Relaxed surfaces of Fe7Pd3 (P-1)

Miller indices refer to the conventional cell with roughly a = 5.8 Å, b = 6.5 Å, c = 8.0 Å, alpha = 94.7°, beta = 100.4°, gamma = 116.4°. A slab's termination, or an adsorbate's site, needn't be the most stable one. Unless it was free, the lattice is the bulk crystal's, which may come from another functional.

A (001) slab (28 Fe and 12 Pd atoms, net moment 82.3 μB), relaxed in RPBE:
40
Lattice="5.8437 0 0 -2.9103 5.8296 0 0 0 28.2852" pbc="T T F"
Pd 4.373 1.429 7.141
Pd 1.452 1.467 7.144
Pd -1.466 4.362 7.129
Fe 1.458 4.362 7.362
Fe -0.001 2.91 8.729
Fe 2.909 2.909 8.732
Fe 0.007 5.815 8.73
Fe 2.913 5.815 8.732
Fe 1.454 1.428 10.184
Fe 4.374 1.461 10.184
Fe -1.466 4.366 10.174
Fe 1.458 4.367 10.188
Fe 0.019 2.925 11.584
Fe 2.896 2.929 11.612
Fe 0.017 5.807 11.613
Fe 2.902 5.789 11.622
Pd 1.42 1.479 13.195
Pd 4.384 1.469 13.189
Pd -1.414 4.33 13.21
Fe 1.462 4.364 13.218
Fe -0.012 2.897 15.067
Pd 2.864 2.931 15.075
Pd 0.031 5.782 15.09
Pd 2.909 5.792 15.096
Fe 1.433 1.454 16.672
Fe 4.392 1.472 16.663
Fe -1.446 4.332 16.673
Fe 1.431 4.336 16.701
Fe 2.907 0.003 18.101
Fe -0.008 2.894 18.097
Fe 2.916 2.895 18.111
Fe 2.919 5.8 18.101
Fe 1.443 1.446 19.555
Fe 4.381 1.446 19.553
Fe -1.459 4.352 19.553
Fe 1.451 4.35 19.557
Fe -0.008 2.899 20.924
Pd 5.831 0.002 21.144
Pd -0.002 5.794 21.141
Pd 2.916 2.898 21.156

A (001) slab with O added as an adsorbate (56 Fe, 1 O and 24 Pd atoms, net moment 164.9 μB), relaxed in RPBE with the first 40 atoms held:
81
Lattice="2.9334 5.8296 0 -8.754 5.8296 0 0 0 28.2852" pbc="T T F"
Pd -1.47 1.429 5.891
Pd -1.466 4.362 5.879
Pd -7.302 7.296 5.894
Pd -4.381 7.259 5.891
Pd -1.459 7.296 5.894
Pd -4.376 10.192 5.879
Fe -4.386 4.362 6.112
Fe 1.458 4.362 6.112
Fe -2.935 2.909 7.482
Fe -0.001 2.91 7.479
Fe -5.836 5.815 7.48
Fe -2.931 5.815 7.482
Fe 0.007 5.815 7.48
Fe 2.913 5.815 7.482
Fe -5.845 8.738 7.482
Fe -2.911 8.74 7.479
Fe -1.469 1.461 8.934
Fe -4.386 4.367 8.938
Fe -1.466 4.366 8.924
Fe 1.458 4.367 8.938
Fe -7.3 7.258 8.934
Fe -4.38 7.29 8.934
Fe -1.457 7.258 8.934
Fe -4.376 10.196 8.924
Fe 0.019 2.925 10.334
Fe -2.892 8.755 10.334
Fe -2.948 2.929 10.362
Fe -5.826 5.807 10.363
Fe -2.942 5.789 10.372
Fe 0.017 5.807 10.363
Fe 2.902 5.789 10.372
Fe -5.858 8.759 10.362
Pd -1.459 1.469 11.939
Pd -7.335 7.308 11.945
Pd -4.37 7.298 11.939
Pd -1.491 7.308 11.945
Pd -1.414 4.33 11.96
Fe -4.382 4.364 11.968
Fe 1.462 4.364 11.968
Pd -4.324 10.159 11.96
Pd -2.968 2.922 13.832
Fe -0.025 2.892 13.829
Pd -5.815 5.784 13.837
Pd -2.924 5.785 13.847
Pd 0.033 5.776 13.849
Fe -2.918 8.723 13.812
Pd -5.9 8.765 13.825
Pd 2.899 5.799 13.85
Fe -4.41 4.33 15.439
Fe -1.444 4.327 15.446
Fe -7.334 7.29 15.421
Fe -4.359 7.297 15.393
Fe -1.466 7.272 15.424
Fe -4.357 10.163 15.406
Fe -1.455 1.47 15.452
Fe 1.428 4.34 15.463
Fe -5.86 5.835 16.832
Fe -2.936 5.793 16.842
Fe -5.833 8.717 16.843
Fe -2.917 8.719 16.824
Fe -2.929 2.886 16.883
Fe -0.009 2.898 16.892
Fe -0.001 5.832 16.892
Fe 2.917 5.812 16.866
Fe -1.488 4.349 18.323
Fe 1.516 4.348 18.279
Fe -4.417 4.369 18.277
Fe -7.3 7.292 18.318
Fe -4.38 7.279 18.277
Fe -1.494 7.26 18.284
Fe -4.367 10.161 18.278
Fe -1.455 1.465 18.415
Fe -2.924 8.747 19.673
Fe 0.079 3.008 19.815
Pd -3.117 2.924 19.932
Pd -0.029 5.721 19.898
Pd -5.832 5.792 19.877
Pd -2.951 5.864 19.897
Pd -5.816 8.703 19.934
Pd -5.762 11.562 19.902
O -1.189 1.823 20.44

A (001) slab with O added as an adsorbate (56 Fe, 1 O and 24 Pd atoms, net moment 164.8 μB), relaxed in RPBE with the first 40 atoms held:
81
Lattice="2.9334 5.8296 0 -8.754 5.8296 0 0 0 28.2852" pbc="T T F"
Pd -1.47 1.429 5.891
Pd -1.466 4.362 5.879
Pd -7.302 7.296 5.894
Pd -4.381 7.259 5.891
Pd -1.459 7.296 5.894
Pd -4.376 10.192 5.879
Fe -4.386 4.362 6.112
Fe 1.458 4.362 6.112
Fe -2.935 2.909 7.482
Fe -0.001 2.91 7.479
Fe -5.836 5.815 7.48
Fe -2.931 5.815 7.482
Fe 0.007 5.815 7.48
Fe 2.913 5.815 7.482
Fe -5.845 8.738 7.482
Fe -2.911 8.74 7.479
Fe -1.469 1.461 8.934
Fe -4.386 4.367 8.938
Fe -1.466 4.366 8.924
Fe 1.458 4.367 8.938
Fe -7.3 7.258 8.934
Fe -4.38 7.29 8.934
Fe -1.457 7.258 8.934
Fe -4.376 10.196 8.924
Fe 0.019 2.925 10.334
Fe -2.892 8.755 10.334
Fe -2.948 2.929 10.362
Fe -5.826 5.807 10.363
Fe -2.942 5.789 10.372
Fe 0.017 5.807 10.363
Fe 2.902 5.789 10.372
Fe -5.858 8.759 10.362
Pd -1.459 1.469 11.939
Pd -7.335 7.308 11.945
Pd -4.37 7.298 11.939
Pd -1.491 7.308 11.945
Pd -1.414 4.33 11.96
Fe -4.382 4.364 11.968
Fe 1.462 4.364 11.968
Pd -4.324 10.159 11.96
Pd -2.969 2.929 13.826
Fe -0.002 2.89 13.826
Pd -5.827 5.787 13.845
Pd -2.935 5.791 13.842
Pd 0.045 5.776 13.84
Fe -2.924 8.728 13.813
Pd -5.9 8.762 13.829
Pd 2.913 5.794 13.852
Fe -1.44 1.467 15.421
Fe -4.421 4.338 15.433
Fe -1.433 4.331 15.412
Fe -4.37 7.306 15.4
Fe -1.474 7.285 15.4
Fe -4.368 10.164 15.431
Fe 1.439 4.332 15.471
Fe -7.324 7.28 15.46
Fe -2.926 2.896 16.837
Fe -2.92 5.801 16.811
Fe -2.912 8.723 16.827
Fe -0.014 2.895 16.883
Fe -5.844 5.838 16.865
Fe 0.003 5.833 16.852
Fe -5.844 8.711 16.882
Fe -5.826 11.639 16.885
Fe -1.484 1.481 18.314
Fe -4.361 4.347 18.281
Fe 1.438 4.331 18.316
Fe -1.514 4.389 18.26
Fe -4.341 7.247 18.274
Fe -1.469 7.285 18.278
Fe -4.356 10.177 18.276
Fe -7.311 7.291 18.417
Fe -2.911 8.74 19.671
Fe -0.111 3.028 19.81
Pd -2.939 2.911 19.928
Pd -5.783 5.705 19.887
Pd -2.906 5.85 19.91
Pd -0.043 5.802 19.882
Pd 2.848 5.756 19.871
Pd -5.645 8.719 19.926
O -7.6 7.677 20.436

A (001) slab (56 Fe and 24 Pd atoms, net moment 164.5 μB), relaxed in RPBE with the first 40 atoms held:
80
Lattice="2.9334 5.8296 0 -8.754 5.8296 0 0 0 28.2852" pbc="T T F"
Pd -1.47 1.429 5.891
Pd -1.466 4.362 5.879
Pd -7.302 7.296 5.894
Pd -4.381 7.259 5.891
Pd -1.459 7.296 5.894
Pd -4.376 10.192 5.879
Fe -4.386 4.362 6.112
Fe 1.458 4.362 6.112
Fe -2.935 2.909 7.482
Fe -0.001 2.91 7.479
Fe -5.836 5.815 7.48
Fe -2.931 5.815 7.482
Fe 0.007 5.815 7.48
Fe 2.913 5.815 7.482
Fe -5.845 8.738 7.482
Fe -2.911 8.74 7.479
Fe -1.469 1.461 8.934
Fe -4.386 4.367 8.938
Fe -1.466 4.366 8.924
Fe 1.458 4.367 8.938
Fe -7.3 7.258 8.934
Fe -4.38 7.29 8.934
Fe -1.457 7.258 8.934
Fe -4.376 10.196 8.924
Fe 0.019 2.925 10.334
Fe -2.892 8.755 10.334
Fe -2.948 2.929 10.362
Fe -5.826 5.807 10.363
Fe -2.942 5.789 10.372
Fe 0.017 5.807 10.363
Fe 2.902 5.789 10.372
Fe -5.858 8.759 10.362
Pd -1.459 1.469 11.939
Pd -7.335 7.308 11.945
Pd -4.37 7.298 11.939
Pd -1.491 7.308 11.945
Pd -1.414 4.33 11.96
Fe -4.382 4.364 11.968
Fe 1.462 4.364 11.968
Pd -4.324 10.159 11.96
Pd -2.979 2.932 13.829
Fe -0.011 2.897 13.818
Pd -5.813 5.78 13.843
Pd -2.934 5.793 13.849
Pd 0.031 5.782 13.843
Pd 2.91 5.793 13.848
Fe -2.921 8.726 13.819
Pd -5.889 8.761 13.829
Fe -1.45 1.472 15.415
Fe -1.445 4.332 15.426
Fe -7.321 7.283 15.425
Fe -4.362 7.301 15.416
Fe -1.478 7.284 15.426
Fe -4.355 10.162 15.426
Fe -4.412 4.336 15.456
Fe 1.432 4.336 15.454
Fe -2.927 2.895 16.865
Fe -0.006 2.894 16.851
Fe -5.847 5.832 16.856
Fe -2.924 5.8 16.855
Fe -0.002 5.833 16.855
Fe -5.837 8.725 16.866
Fe -2.918 8.724 16.851
Fe -5.834 11.63 16.854
Fe -1.461 1.446 18.307
Fe -4.392 4.351 18.311
Fe -1.458 4.354 18.306
Fe 1.453 4.351 18.311
Fe -7.308 7.276 18.309
Fe -4.374 7.277 18.308
Fe -1.467 7.276 18.309
Fe -4.369 10.181 18.307
Fe -0.007 2.899 19.677
Fe -2.917 8.728 19.678
Pd -2.924 2.898 19.91
Pd -5.845 5.793 19.897
Pd -2.922 5.833 19.898
Pd -0.001 5.794 19.895
Pd 2.922 5.834 19.899
Pd -5.837 8.729 19.914
